Relaxed structures from a DFT study of interstitial H near the interface of pseudomorphic Al0.25Ga0.75N on GaN(0001)

They can include metastable forms and reference structures, such as a clean host or a free molecule. Learned potentials proposed many of the starting structures, and made any amorphous part.

A periodic cell (Al20Ga140HN160, charge +1), relaxed in HSE06:
321
Lattice="12.7344 0 0 0 11.0283 0 0 0 25.7721" pbc="T T T"
N 3.18 1.84 0.666
N 6.364 1.842 0.709
N 9.548 1.841 0.664
N 12.731 1.842 0.71
N 1.587 4.596 0.71
N 4.774 4.596 0.709
N 7.955 4.596 0.708
N 11.141 4.596 0.709
N 3.18 7.356 0.708
N 6.364 7.354 0.664
N 9.548 7.356 0.709
N 12.731 7.354 0.664
N 1.59 10.11 0.71
N 4.771 10.11 0.71
N 7.958 10.11 0.708
N 11.137 10.11 0.708
Ga 1.593 0.924 1.328
Ga 4.768 0.924 1.328
Ga 7.962 0.923 1.326
Ga 11.134 0.923 1.327
Ga 3.18 3.673 1.328
Ga 6.365 3.679 1.339
Ga 9.548 3.673 1.328
Ga 12.731 3.678 1.34
Ga 1.583 6.438 1.327
Ga 4.777 6.439 1.327
Ga 7.952 6.438 1.328
Ga 11.144 6.438 1.328
Ga 3.18 9.191 1.339
Ga 6.365 9.186 1.326
Ga 9.548 9.192 1.341
Ga 12.73 9.186 1.327
N 1.592 0.921 3.291
N 4.773 0.921 3.29
N 7.961 0.921 3.287
N 11.139 0.921 3.288
N 3.182 3.676 3.291
N 6.367 3.679 3.294
N 9.55 3.675 3.288
N 12.732 3.678 3.296
N 1.587 6.436 3.288
N 4.776 6.437 3.287
N 7.956 6.436 3.288
N 11.142 6.435 3.289
N 3.181 9.19 3.294
N 6.367 9.189 3.286
N 9.549 9.191 3.296
N 12.731 9.189 3.288
Ga 3.182 1.839 3.92
Ga 6.37 1.84 3.912
Ga 9.55 1.84 3.921
Ga 12.73 1.839 3.916
Ga 1.589 4.598 3.916
Ga 4.775 4.599 3.914
Ga 7.96 4.598 3.918
Ga 11.14 4.597 3.92
Ga 3.182 7.351 3.917
Ga 6.367 7.353 3.921
Ga 9.549 7.353 3.919
Ga 12.731 7.353 3.922
Ga 1.588 10.108 3.915
Ga 4.775 10.107 3.912
Ga 7.957 10.111 3.918
Ga 11.141 10.111 3.919
N 3.185 1.837 5.889
N 6.374 1.842 5.874
N 9.552 1.84 5.882
N 12.731 1.839 5.88
N 1.589 4.598 5.88
N 4.778 4.599 5.877
N 7.961 4.597 5.88
N 11.143 4.595 5.882
N 3.182 7.351 5.88
N 6.368 7.352 5.881
N 9.55 7.353 5.88
N 12.732 7.352 5.883
N 1.589 10.105 5.877
N 4.776 10.103 5.874
N 7.958 10.111 5.88
N 11.141 10.11 5.881
Ga 1.582 0.912 6.491
Ga 4.791 0.911 6.477
Ga 7.963 0.919 6.507
Ga 11.14 0.918 6.509
Ga 3.185 3.688 6.491
Ga 6.37 3.68 6.505
Ga 9.551 3.678 6.51
Ga 12.733 3.677 6.511
Ga 1.59 6.436 6.508
Ga 4.776 6.437 6.508
Ga 7.96 6.434 6.51
Ga 11.14 6.433 6.511
Ga 3.181 9.188 6.505
Ga 6.37 9.189 6.506
Ga 9.549 9.19 6.51
Ga 12.729 9.189 6.509
N 4.804 0.903 8.449
N 1.593 0.913 8.462
N 7.962 0.921 8.47
N 11.143 0.918 8.473
N 0.004 3.673 8.479
N 3.19 3.678 8.462
N 6.368 3.68 8.471
N 9.552 3.678 8.471
N 1.592 6.433 8.472
N 4.774 6.436 8.47
N 7.958 6.435 8.47
N 11.14 6.431 8.472
N 3.18 9.19 8.472
N 6.367 9.19 8.469
N 9.548 9.191 8.474
N 12.731 9.189 8.472
Ga 3.22 1.817 8.948
Ga 6.38 1.844 9.09
Ga 9.552 1.842 9.099
Ga 12.729 1.832 9.098
Ga 1.594 4.601 9.098
Ga 4.781 4.602 9.097
Ga 7.964 4.6 9.103
Ga 11.142 4.596 9.106
Ga 3.183 7.35 9.103
Ga 12.729 7.35 9.099
Ga 6.37 7.353 9.098
Ga 9.549 7.352 9.105
Ga 1.585 10.102 9.098
Ga 4.777 10.098 9.09
Ga 7.957 10.112 9.101
Ga 11.139 10.108 9.105
H 2.211 2.403 10.693
N 3.057 1.91 11.009
N 0.006 1.829 11.071
N 9.538 1.845 11.057
N 6.337 1.851 11.056
N 1.606 4.588 11.071
N 4.794 4.623 11.063
N 7.962 4.604 11.063
N 11.143 4.593 11.066
N 3.18 7.349 11.065
N 12.725 7.342 11.057
N 6.366 7.371 11.056
N 9.547 7.354 11.064
N 1.574 10.081 11.064
N 4.749 10.132 11.056
N 7.945 10.123 11.062
N 11.136 10.113 11.066
Ga 4.82 0.896 11.721
Ga 7.955 0.927 11.703
Ga 11.119 0.922 11.705
Ga 6.378 3.694 11.699
Ga 9.548 3.68 11.707
Ga 12.727 3.679 11.709
Ga 1.579 6.443 11.706
Ga 7.955 6.444 11.705
Ga 11.133 6.431 11.707
Ga 4.787 6.464 11.709
Ga 3.171 9.179 11.7
Ga 6.364 9.198 11.703
Ga 9.539 9.194 11.693
Ga 12.706 9.165 11.708
Ga 1.498 0.814 11.783
Ga 3.232 3.807 11.784
N 4.716 0.954 13.642
N 6.359 3.685 13.642
N 12.729 3.679 13.649
N 3.171 9.194 13.642
N 9.538 9.197 13.639
N 1.606 0.93 13.693
N 7.971 0.946 13.659
N 11.101 0.942 13.663
N 9.543 3.647 13.664
N 3.183 3.657 13.693
N 1.554 6.454 13.665
N 4.799 6.459 13.666
N 7.919 6.459 13.663
N 11.163 6.454 13.665
N 6.351 9.169 13.66
N 12.723 9.157 13.666
Al 3.166 1.848 14.285
Al 9.538 1.845 14.272
Ga 12.71 1.848 14.305
Ga 6.359 1.854 14.289
Ga 1.572 4.607 14.306
Ga 4.787 4.613 14.312
Ga 7.955 4.604 14.289
Ga 11.133 4.6 14.291
Ga 3.176 7.356 14.293
Al 6.361 7.364 14.274
Ga 9.542 7.361 14.287
Al 12.722 7.354 14.276
Ga 1.58 10.091 14.312
Ga 4.758 10.11 14.29
Ga 7.95 10.116 14.286
Ga 11.128 10.112 14.289
N 3.174 1.844 16.167
N 9.54 1.843 16.163
N 6.354 1.878 16.235
N 12.724 1.878 16.248
N 1.553 4.583 16.249
N 7.92 4.583 16.239
N 11.165 4.582 16.241
N 3.176 7.393 16.242
N 6.359 7.361 16.164
N 9.543 7.393 16.238
N 12.727 7.356 16.166
N 4.734 10.102 16.236
N 7.979 10.099 16.236
N 11.103 10.097 16.24
N 4.8 4.586 16.252
N 1.612 10.093 16.252
Ga 7.957 0.928 16.849
Ga 7.944 6.444 16.849
Ga 6.359 9.189 16.849
Al 9.541 9.195 16.844
Ga 1.589 0.927 16.857
Ga 4.758 0.93 16.856
Ga 11.122 0.927 16.854
Ga 3.176 3.675 16.857
Al 6.362 3.682 16.85
Ga 9.542 3.672 16.85
Al 12.724 3.682 16.852
Ga 1.576 6.445 16.856
Ga 4.777 6.448 16.857
Ga 11.14 6.442 16.851
Al 3.176 9.194 16.851
Ga 12.721 9.184 16.856
N 6.361 3.68 18.736
N 12.727 3.681 18.738
N 3.177 9.195 18.737
N 9.542 9.195 18.732
N 1.617 0.942 18.806
N 4.735 0.943 18.804
N 7.983 0.943 18.8
N 11.102 0.942 18.804
N 3.177 3.643 18.806
N 9.543 3.643 18.802
N 1.553 6.457 18.806
N 4.801 6.458 18.806
N 7.919 6.457 18.802
N 11.167 6.456 18.803
N 6.359 9.159 18.801
N 12.726 9.157 18.806
Al 3.176 1.843 19.413
Al 9.543 1.843 19.41
Ga 6.361 1.85 19.414
Ga 12.726 1.85 19.414
Ga 1.577 4.596 19.415
Ga 4.776 4.596 19.413
Ga 7.946 4.596 19.412
Ga 11.141 4.596 19.413
Ga 3.177 7.365 19.415
Al 6.361 7.358 19.41
Ga 9.543 7.365 19.411
Al 12.726 7.356 19.412
Ga 1.591 10.109 19.414
Ga 4.762 10.11 19.414
Ga 7.958 10.11 19.41
Ga 11.127 10.109 19.413
N 3.178 1.842 21.299
N 9.544 1.842 21.296
N 6.362 7.357 21.297
N 12.728 7.356 21.298
N 6.361 1.879 21.367
N 12.728 1.879 21.367
N 1.554 4.58 21.368
N 4.802 4.58 21.367
N 7.921 4.58 21.366
N 11.169 4.58 21.367
N 3.178 7.393 21.368
N 9.545 7.393 21.365
N 1.618 10.094 21.367
N 4.737 10.095 21.367
N 7.985 10.095 21.365
N 11.104 10.094 21.366
Ga 1.593 0.927 21.973
Ga 4.762 0.927 21.973
Ga 7.961 0.927 21.971
Ga 11.128 0.927 21.971
Ga 3.178 3.671 21.973
Al 6.362 3.68 21.973
Ga 9.545 3.671 21.971
Al 12.728 3.68 21.973
Ga 1.578 6.441 21.973
Ga 4.778 6.441 21.972
Ga 7.946 6.441 21.971
Ga 11.144 6.441 21.971
Al 3.178 9.194 21.973
Ga 6.362 9.185 21.972
Al 9.544 9.194 21.971
Ga 12.728 9.185 21.972
N 1.621 0.942 23.928
N 4.737 0.942 23.928
N 7.989 0.942 23.926
N 11.104 0.942 23.927
N 3.179 3.639 23.928
N 9.546 3.639 23.926
N 6.363 3.679 23.865
N 12.73 3.679 23.865
N 1.553 6.456 23.927
N 4.805 6.456 23.927
N 7.92 6.456 23.926
N 11.172 6.456 23.926
N 3.179 9.194 23.865
N 6.362 9.154 23.927
N 9.546 9.193 23.864
N 12.729 9.154 23.927
Al 3.179 1.841 24.538
Ga 6.363 1.846 24.527
Al 9.546 1.841 24.536
Ga 12.73 1.846 24.527
Ga 1.583 4.595 24.528
Ga 4.775 4.596 24.527
Ga 7.951 4.596 24.526
Ga 11.142 4.596 24.527
Ga 3.179 7.36 24.527
Al 6.363 7.355 24.536
Ga 9.546 7.36 24.527
Al 12.729 7.355 24.536
Ga 1.591 10.11 24.528
Ga 4.767 10.11 24.528
Ga 7.959 10.11 24.527
Ga 11.133 10.11 24.527

A periodic cell (Al20Ga140HN160, net moment 1 μB), relaxed in HSE06:
321
Lattice="12.7344 0 0 0 11.0283 0 0 0 25.7721" pbc="T T T"
N 3.181 1.84 0.663
N 6.364 1.842 0.708
N 9.547 1.84 0.663
N 12.731 1.842 0.708
N 1.587 4.596 0.707
N 4.775 4.596 0.708
N 7.954 4.596 0.708
N 11.141 4.596 0.708
N 3.181 7.356 0.707
N 6.364 7.355 0.664
N 9.547 7.357 0.708
N 12.731 7.354 0.663
N 1.591 10.11 0.708
N 4.771 10.11 0.708
N 7.958 10.11 0.709
N 11.137 10.11 0.708
Ga 1.593 0.923 1.33
Ga 4.768 0.924 1.331
Ga 7.961 0.924 1.332
Ga 11.134 0.924 1.331
Ga 3.181 3.673 1.33
Ga 6.364 3.678 1.344
Ga 9.547 3.672 1.331
Ga 12.731 3.678 1.343
Ga 1.584 6.438 1.33
Ga 4.777 6.439 1.331
Ga 7.951 6.438 1.332
Ga 11.144 6.439 1.331
Ga 3.181 9.192 1.344
Ga 6.364 9.187 1.332
Ga 9.547 9.192 1.345
Ga 12.731 9.186 1.331
N 1.59 0.921 3.287
N 4.771 0.922 3.288
N 7.958 0.922 3.289
N 11.137 0.922 3.288
N 3.181 3.676 3.287
N 6.365 3.678 3.295
N 9.546 3.676 3.287
N 12.73 3.679 3.295
N 1.587 6.437 3.287
N 4.774 6.437 3.287
N 7.954 6.437 3.289
N 11.141 6.438 3.287
N 3.182 9.191 3.296
N 6.364 9.191 3.289
N 9.547 9.193 3.297
N 12.73 9.189 3.288
Ga 3.181 1.84 3.925
Ga 6.364 1.839 3.926
Ga 9.548 1.84 3.929
Ga 12.731 1.839 3.922
Ga 1.59 4.598 3.922
Ga 4.773 4.599 3.922
Ga 7.957 4.598 3.926
Ga 11.137 4.599 3.922
Ga 3.181 7.353 3.925
Ga 6.364 7.355 3.929
Ga 9.547 7.354 3.926
Ga 12.731 7.354 3.929
Ga 1.588 10.109 3.922
Ga 4.773 10.112 3.926
Ga 7.955 10.112 3.927
Ga 11.14 10.112 3.926
N 3.181 1.84 5.879
N 6.364 1.84 5.883
N 9.548 1.84 5.885
N 12.731 1.839 5.878
N 1.589 4.598 5.877
N 4.777 4.6 5.877
N 7.956 4.598 5.882
N 11.135 4.6 5.876
N 3.181 7.353 5.883
N 6.365 7.356 5.885
N 9.547 7.355 5.883
N 12.731 7.353 5.884
N 1.589 10.106 5.877
N 4.772 10.112 5.883
N 7.956 10.112 5.883
N 11.14 10.112 5.883
Ga 1.588 0.916 6.507
Ga 4.772 0.922 6.519
Ga 7.956 0.922 6.52
Ga 11.141 0.922 6.519
Ga 3.184 3.681 6.507
Ga 6.365 3.679 6.518
Ga 9.547 3.679 6.518
Ga 12.727 3.68 6.507
Ga 1.589 6.433 6.519
Ga 4.773 6.435 6.519
Ga 7.956 6.436 6.519
Ga 11.138 6.435 6.518
Ga 3.181 9.191 6.519
Ga 6.364 9.194 6.52
Ga 9.548 9.193 6.52
Ga 12.731 9.191 6.519
N 1.589 0.899 8.456
N 4.771 0.922 8.477
N 7.956 0.922 8.476
N 11.142 0.922 8.477
N 3.199 3.689 8.456
N 6.367 3.678 8.477
N 9.544 3.678 8.475
N 12.712 3.689 8.457
N 1.589 6.432 8.477
N 4.775 6.438 8.475
N 7.956 6.436 8.476
N 11.136 6.438 8.475
N 3.182 9.188 8.478
N 6.364 9.195 8.476
N 9.547 9.194 8.478
N 12.729 9.188 8.475
Ga 0.004 1.843 9.107
Ga 3.174 1.844 9.104
Ga 6.363 1.839 9.113
Ga 9.549 1.841 9.11
Ga 1.59 4.589 9.107
Ga 4.778 4.601 9.11
Ga 7.957 4.599 9.113
Ga 11.132 4.601 9.11
Ga 3.181 7.35 9.113
Ga 6.365 7.357 9.11
Ga 9.547 7.355 9.113
Ga 12.731 7.351 9.11
Ga 1.588 10.104 9.11
Ga 4.773 10.113 9.113
Ga 7.955 10.114 9.113
Ga 11.142 10.113 9.113
H 1.589 2.759 10.018
N 3.197 1.831 11.083
N 6.367 1.838 11.071
N 9.545 1.84 11.066
N 12.715 1.828 11.088
N 1.591 4.618 11.088
N 4.771 4.599 11.069
N 7.958 4.598 11.071
N 11.136 4.599 11.069
N 3.183 7.355 11.071
N 6.365 7.353 11.065
N 9.547 7.35 11.07
N 12.729 7.358 11.066
N 1.587 10.112 11.07
N 4.778 10.11 11.071
N 7.954 10.112 11.071
N 11.138 10.11 11.071
Ga 1.591 0.917 11.717
Ga 4.785 0.914 11.717
Ga 7.958 0.922 11.71
Ga 11.123 0.914 11.717
Ga 3.186 3.679 11.717
Ga 6.365 3.678 11.698
Ga 9.547 3.676 11.709
Ga 12.726 3.682 11.705
Ga 4.775 6.437 11.709
Ga 7.954 6.435 11.709
Ga 11.141 6.437 11.709
Ga 1.587 6.454 11.717
Ga 3.183 9.195 11.698
Ga 6.366 9.187 11.709
Ga 9.546 9.189 11.698
Ga 12.729 9.193 11.709
N 6.364 3.678 13.647
N 3.181 9.194 13.647
N 9.547 9.191 13.647
N 1.619 0.938 13.675
N 4.746 0.937 13.676
N 7.986 0.938 13.671
N 11.106 0.936 13.676
N 3.181 3.644 13.675
N 9.548 3.643 13.671
N 12.73 3.679 13.651
N 1.559 6.457 13.676
N 4.803 6.453 13.67
N 7.926 6.452 13.67
N 11.17 6.453 13.671
N 6.365 9.157 13.671
N 12.731 9.159 13.671
Al 3.182 1.839 14.274
Ga 6.366 1.843 14.29
Al 9.546 1.841 14.276
Ga 12.73 1.841 14.288
Ga 1.587 4.598 14.288
Ga 4.775 4.597 14.289
Ga 7.954 4.596 14.287
Ga 11.14 4.597 14.289
Ga 3.182 7.358 14.289
Al 6.365 7.354 14.273
Ga 9.547 7.356 14.287
Al 12.73 7.356 14.276
Ga 1.59 10.109 14.289
Ga 4.772 10.109 14.29
Ga 7.957 10.11 14.287
Ga 11.137 10.109 14.29
N 3.181 1.84 16.169
N 9.547 1.841 16.17
N 6.365 1.875 16.245
N 12.731 1.875 16.244
N 1.558 4.58 16.244
N 4.803 4.58 16.245
N 7.926 4.58 16.244
N 11.169 4.58 16.245
N 3.181 7.39 16.245
N 6.364 7.354 16.168
N 9.547 7.389 16.244
N 12.731 7.355 16.17
N 1.619 10.093 16.245
N 4.742 10.093 16.245
N 7.986 10.094 16.244
N 11.109 10.093 16.245
Ga 1.596 0.925 16.847
Ga 4.766 0.925 16.848
Ga 7.963 0.925 16.848
Ga 11.132 0.925 16.847
Ga 3.18 3.67 16.847
Al 6.364 3.679 16.844
Ga 9.547 3.67 16.848
Al 12.731 3.678 16.843
Ga 1.581 6.44 16.847
Ga 4.78 6.44 16.848
Ga 7.949 6.439 16.847
Ga 11.146 6.44 16.848
Al 3.181 9.192 16.845
Ga 6.364 9.184 16.848
Al 9.547 9.192 16.844
Ga 12.731 9.184 16.849
N 6.364 3.678 18.736
N 12.731 3.678 18.735
N 3.18 9.192 18.736
N 9.547 9.192 18.736
N 1.621 0.94 18.804
N 4.74 0.94 18.804
N 7.988 0.94 18.805
N 11.107 0.94 18.804
N 3.18 3.641 18.804
N 9.547 3.641 18.805
N 1.556 6.454 18.804
N 4.805 6.454 18.805
N 7.923 6.454 18.804
N 11.172 6.454 18.805
N 6.364 9.155 18.804
N 12.731 9.155 18.805
Al 3.181 1.84 19.407
Ga 6.364 1.848 19.408
Al 9.548 1.84 19.407
Ga 12.731 1.848 19.408
Ga 1.582 4.593 19.408
Ga 4.779 4.593 19.408
Ga 7.949 4.593 19.408
Ga 11.146 4.593 19.408
Ga 3.181 7.362 19.408
Al 6.364 7.354 19.407
Ga 9.548 7.362 19.408
Al 12.731 7.354 19.407
Ga 1.595 10.108 19.408
Ga 4.766 10.107 19.408
Ga 7.963 10.107 19.408
Ga 11.133 10.107 19.408
N 3.181 1.84 21.296
N 9.548 1.84 21.297
N 6.364 7.354 21.297
N 12.731 7.354 21.297
N 6.364 1.877 21.366
N 12.731 1.877 21.366
N 1.556 4.578 21.366
N 4.805 4.579 21.366
N 7.924 4.579 21.366
N 11.172 4.579 21.366
N 3.181 7.392 21.366
N 9.548 7.392 21.366
N 1.621 10.093 21.366
N 4.74 10.093 21.366
N 7.988 10.093 21.366
N 11.107 10.093 21.366
Ga 1.596 0.925 21.969
Ga 4.765 0.925 21.969
Ga 7.963 0.925 21.969
Ga 11.132 0.925 21.969
Ga 3.18 3.67 21.969
Al 6.364 3.678 21.97
Ga 9.548 3.67 21.969
Al 12.731 3.678 21.97
Ga 1.581 6.439 21.969
Ga 4.78 6.44 21.969
Ga 7.948 6.44 21.969
Ga 11.147 6.44 21.969
Al 3.18 9.192 21.97
Ga 6.364 9.184 21.969
Al 9.547 9.192 21.97
Ga 12.731 9.184 21.969
N 1.623 0.941 23.925
N 4.738 0.941 23.925
N 7.99 0.941 23.925
N 11.105 0.941 23.925
N 3.18 3.639 23.925
N 9.547 3.639 23.925
N 6.364 3.678 23.863
N 12.731 3.678 23.863
N 1.554 6.455 23.925
N 4.807 6.455 23.925
N 7.922 6.455 23.925
N 11.174 6.455 23.925
N 3.18 9.192 23.863
N 6.364 9.153 23.925
N 9.547 9.192 23.863
N 12.731 9.153 23.925
Al 3.181 1.84 24.536
Ga 6.364 1.845 24.527
Al 9.548 1.84 24.536
Ga 12.731 1.845 24.527
Ga 1.584 4.595 24.527
Ga 4.777 4.595 24.527
Ga 7.952 4.595 24.527
Ga 11.144 4.595 24.527
Ga 3.181 7.359 24.527
Al 6.364 7.354 24.537
Ga 9.548 7.359 24.527
Al 12.731 7.354 24.536
Ga 1.593 10.109 24.527
Ga 4.768 10.109 24.527
Ga 7.96 10.109 24.528
Ga 11.135 10.109 24.527

A periodic cell (Al20Ga140HN160, charge -1), relaxed in HSE06:
321
Lattice="12.7344 0 0 0 11.0283 0 0 0 25.7721" pbc="T T T"
N 3.182 1.839 0.658
N 6.365 1.841 0.705
N 9.546 1.839 0.66
N 12.73 1.841 0.703
N 1.587 4.597 0.702
N 4.776 4.597 0.704
N 7.954 4.598 0.705
N 11.14 4.597 0.704
N 3.181 7.356 0.702
N 6.365 7.356 0.662
N 9.547 7.359 0.707
N 12.731 7.354 0.658
N 1.591 10.108 0.704
N 4.771 10.11 0.705
N 7.958 10.111 0.709
N 11.137 10.11 0.705
Ga 1.593 0.923 1.33
Ga 4.768 0.923 1.333
Ga 7.961 0.925 1.339
Ga 11.133 0.923 1.333
Ga 3.181 3.673 1.329
Ga 6.365 3.677 1.345
Ga 9.546 3.671 1.332
Ga 12.731 3.678 1.342
Ga 1.584 6.439 1.331
Ga 4.777 6.44 1.332
Ga 7.951 6.439 1.336
Ga 11.144 6.44 1.332
Ga 3.182 9.191 1.346
Ga 6.364 9.188 1.338
Ga 12.729 9.185 1.333
Ga 9.548 9.194 1.351
N 1.591 0.918 3.279
N 4.773 0.92 3.284
N 7.958 0.924 3.292
N 11.135 0.921 3.283
N 3.183 3.677 3.278
N 6.368 3.675 3.291
N 9.544 3.673 3.283
N 12.729 3.679 3.286
N 1.587 6.438 3.28
N 4.775 6.441 3.283
N 7.954 6.438 3.289
N 11.14 6.441 3.282
N 3.185 9.188 3.292
N 6.364 9.193 3.291
N 9.547 9.195 3.299
N 12.727 9.186 3.284
Ga 3.181 1.839 3.925
Ga 6.362 1.838 3.937
Ga 9.55 1.839 3.94
Ga 12.731 1.838 3.922
Ga 1.59 4.598 3.921
Ga 4.777 4.601 3.918
Ga 7.957 4.598 3.931
Ga 11.133 4.601 3.918
Ga -0.001 7.351 3.938
Ga 3.179 7.35 3.935
Ga 6.364 7.357 3.936
Ga 9.548 7.356 3.933
Ga 1.588 10.104 3.92
Ga 4.771 10.114 3.938
Ga 7.955 10.114 3.936
Ga 11.142 10.114 3.938
N 3.18 1.839 5.865
N 6.359 1.839 5.89
N 9.553 1.839 5.891
N 12.733 1.839 5.863
N 1.589 4.594 5.862
N 4.788 4.606 5.859
N 7.956 4.601 5.882
N 11.123 4.607 5.858
N 0 7.344 5.888
N 3.178 7.344 5.886
N 6.365 7.362 5.887
N 9.547 7.361 5.885
N 1.589 10.089 5.861
N 4.768 10.116 5.89
N 7.956 10.116 5.888
N 11.144 10.116 5.89
Ga 1.589 0.903 6.498
Ga 4.756 0.929 6.549
Ga 7.956 0.927 6.533
Ga 11.157 0.929 6.549
Ga 3.193 3.685 6.497
Ga 6.364 3.68 6.525
Ga 9.548 3.681 6.525
Ga 12.718 3.685 6.496
Ga 1.589 6.414 6.548
Ga 4.774 6.434 6.525
Ga 7.956 6.439 6.526
Ga 11.137 6.434 6.524
Ga 0 9.184 6.528
Ga 3.178 9.184 6.528
Ga 6.361 9.201 6.531
Ga 9.551 9.2 6.53
N 1.589 0.834 8.412
N 3.252 3.717 8.41
N 12.659 3.718 8.411
N 4.739 0.939 8.498
N 7.956 0.93 8.486
N 11.174 0.94 8.498
N 6.378 3.68 8.48
N 9.533 3.68 8.477
N 1.589 6.389 8.498
N 4.786 6.446 8.478
N 7.956 6.443 8.481
N 11.125 6.446 8.477
N 3.187 9.165 8.483
N 6.362 9.206 8.484
N 9.55 9.207 8.486
N 12.725 9.166 8.48
Ga 6.345 1.839 9.117
Ga 9.568 1.84 9.114
Ga 3.075 1.899 9.148
Ga 4.788 4.606 9.102
Ga 7.957 4.6 9.117
Ga 11.122 4.606 9.102
Ga 0.006 7.327 9.115
Ga 3.172 7.325 9.118
Ga 6.364 7.367 9.114
Ga 9.548 7.366 9.117
Ga 1.588 10.084 9.102
Ga 4.758 10.129 9.117
Ga 7.955 10.123 9.119
Ga 11.156 10.129 9.117
Ga 0.104 1.899 9.15
Ga 1.589 4.472 9.15
H 1.587 2.758 9.801
N 3.223 1.816 11.129
N 6.372 1.837 11.08
N 9.541 1.84 11.074
N 12.689 1.813 11.135
N 1.592 4.648 11.134
N 4.768 4.597 11.071
N 7.959 4.598 11.078
N 11.14 4.597 11.071
N 9.547 7.348 11.078
N 3.185 7.36 11.081
N 6.366 7.351 11.072
N 12.728 7.363 11.076
N 1.587 10.116 11.072
N 4.783 10.107 11.08
N 7.954 10.111 11.08
N 11.134 10.107 11.08
Ga 1.591 0.934 11.71
Ga 4.79 0.911 11.728
Ga 7.958 0.924 11.71
Ga 11.118 0.911 11.728
Ga 0.008 3.672 11.7
Ga 3.17 3.67 11.711
Ga 6.36 3.677 11.697
Ga 9.553 3.675 11.708
Ga 4.771 6.433 11.708
Ga 7.954 6.433 11.709
Ga 11.146 6.433 11.708
Ga 1.587 6.46 11.728
Ga 3.182 9.2 11.696
Ga 6.365 9.185 11.71
Ga 9.547 9.188 11.699
Ga 12.73 9.198 11.707
N 1.619 0.937 13.685
N 4.754 0.932 13.696
N 7.986 0.938 13.679
N 11.098 0.932 13.697
N 3.183 3.645 13.685
N 9.548 3.643 13.677
N 6.364 3.678 13.653
N 12.729 3.68 13.661
N 1.559 6.467 13.697
N 4.803 6.453 13.677
N 7.926 6.451 13.676
N 11.17 6.453 13.677
N 3.182 9.196 13.653
N 6.366 9.154 13.678
N 9.546 9.189 13.654
N 12.729 9.16 13.678
Al 3.184 1.838 14.27
Ga 6.368 1.842 14.293
Al 9.545 1.84 14.28
Ga 12.729 1.84 14.283
Ga 1.587 4.601 14.282
Ga 4.773 4.596 14.287
Ga 7.954 4.595 14.285
Ga 11.142 4.596 14.287
Ga 3.183 7.361 14.291
Al 6.365 7.352 14.273
Ga 9.548 7.354 14.286
Al 12.73 7.359 14.278
Ga 1.59 10.112 14.287
Ga 4.774 10.107 14.293
Ga 7.958 10.11 14.287
Ga 11.136 10.107 14.293
N 3.182 1.84 16.174
N 9.545 1.842 16.179
N 12.73 1.875 16.249
N 1.558 4.581 16.249
N 4.804 4.581 16.25
N 7.925 4.58 16.248
N 6.365 7.354 16.173
N 9.547 7.389 16.248
N 12.728 7.356 16.177
N 7.986 10.094 16.25
N 6.366 1.877 16.254
N 11.168 4.581 16.25
N 3.183 7.391 16.253
N 1.619 10.092 16.251
N 4.743 10.091 16.254
N 11.108 10.092 16.254
Ga 1.596 0.926 16.843
Ga 4.765 0.925 16.845
Ga 7.963 0.925 16.849
Ga 11.132 0.925 16.845
Ga 3.18 3.67 16.843
Al 6.364 3.679 16.844
Ga 9.547 3.671 16.848
Al 12.731 3.678 16.84
Ga 1.582 6.44 16.844
Ga 4.78 6.439 16.847
Ga 7.949 6.439 16.846
Ga 11.145 6.439 16.847
Al 3.18 9.193 16.846
Ga 6.365 9.183 16.848
Al 9.547 9.191 16.844
Ga 12.731 9.185 16.849
N 6.364 3.679 18.739
N 12.731 3.679 18.736
N 3.18 9.193 18.74
N 9.547 9.192 18.739
N 1.621 0.94 18.805
N 4.74 0.94 18.807
N 7.988 0.939 18.809
N 11.106 0.94 18.807
N 3.181 3.641 18.805
N 9.547 3.641 18.808
N 1.556 6.455 18.806
N 4.805 6.454 18.807
N 7.923 6.454 18.806
N 11.171 6.454 18.808
N 6.364 9.154 18.808
N 12.731 9.155 18.809
Al 3.18 1.84 19.404
Ga 6.364 1.848 19.407
Al 9.548 1.84 19.406
Ga 12.731 1.848 19.405
Ga 1.582 4.593 19.404
Ga 4.778 4.593 19.406
Ga 7.949 4.594 19.408
Ga 11.146 4.593 19.406
Ga 3.18 7.362 19.406
Al 6.364 7.354 19.407
Ga 9.547 7.362 19.408
Al 12.731 7.354 19.406
Ga 1.595 10.109 19.407
Ga 4.766 10.108 19.407
Ga 7.962 10.107 19.408
Ga 11.132 10.108 19.407
N 3.181 1.84 21.295
N 9.547 1.84 21.297
N 6.364 7.354 21.297
N 12.731 7.354 21.296
N 6.364 1.878 21.366
N 12.731 1.878 21.365
N 1.556 4.578 21.364
N 4.805 4.579 21.365
N 7.923 4.579 21.366
N 11.172 4.579 21.365
N 3.181 7.392 21.365
N 9.547 7.392 21.366
N 1.621 10.093 21.366
N 4.74 10.093 21.366
N 7.988 10.093 21.367
N 11.106 10.093 21.366
Ga 1.596 0.926 21.967
Ga 4.765 0.925 21.968
Ga 7.963 0.925 21.968
Ga 11.132 0.925 21.968
Ga 3.18 3.67 21.967
Al 6.364 3.678 21.969
Ga 9.547 3.67 21.968
Al 12.731 3.678 21.968
Ga 1.581 6.439 21.966
Ga 4.78 6.44 21.968
Ga 7.948 6.44 21.969
Ga 11.147 6.44 21.968
Al 3.18 9.193 21.968
Ga 6.364 9.184 21.969
Al 9.547 9.193 21.97
Ga 12.731 9.184 21.967
N 1.623 0.941 23.922
N 4.738 0.941 23.923
N 7.99 0.941 23.924
N 11.104 0.941 23.923
N 3.181 3.639 23.922
N 9.547 3.638 23.923
N 6.364 3.678 23.861
N 12.73 3.678 23.86
N 1.554 6.455 23.921
N 4.807 6.456 23.923
N 7.921 6.456 23.924
N 11.173 6.456 23.923
N 3.181 9.193 23.86
N 6.364 9.153 23.924
N 9.547 9.193 23.862
N 12.731 9.153 23.922
Al 3.181 1.84 24.535
Ga 6.364 1.845 24.528
Al 9.547 1.84 24.537
Ga 12.731 1.845 24.526
Ga 1.584 4.595 24.525
Ga 4.777 4.595 24.527
Ga 7.951 4.595 24.528
Ga 11.143 4.595 24.527
Ga 3.18 7.36 24.526
Al 6.364 7.355 24.538
Ga 9.547 7.36 24.529
Al 12.731 7.354 24.535
Ga 1.593 10.108 24.527
Ga 4.768 10.109 24.528
Ga 7.96 10.109 24.53
Ga 11.135 10.109 24.528
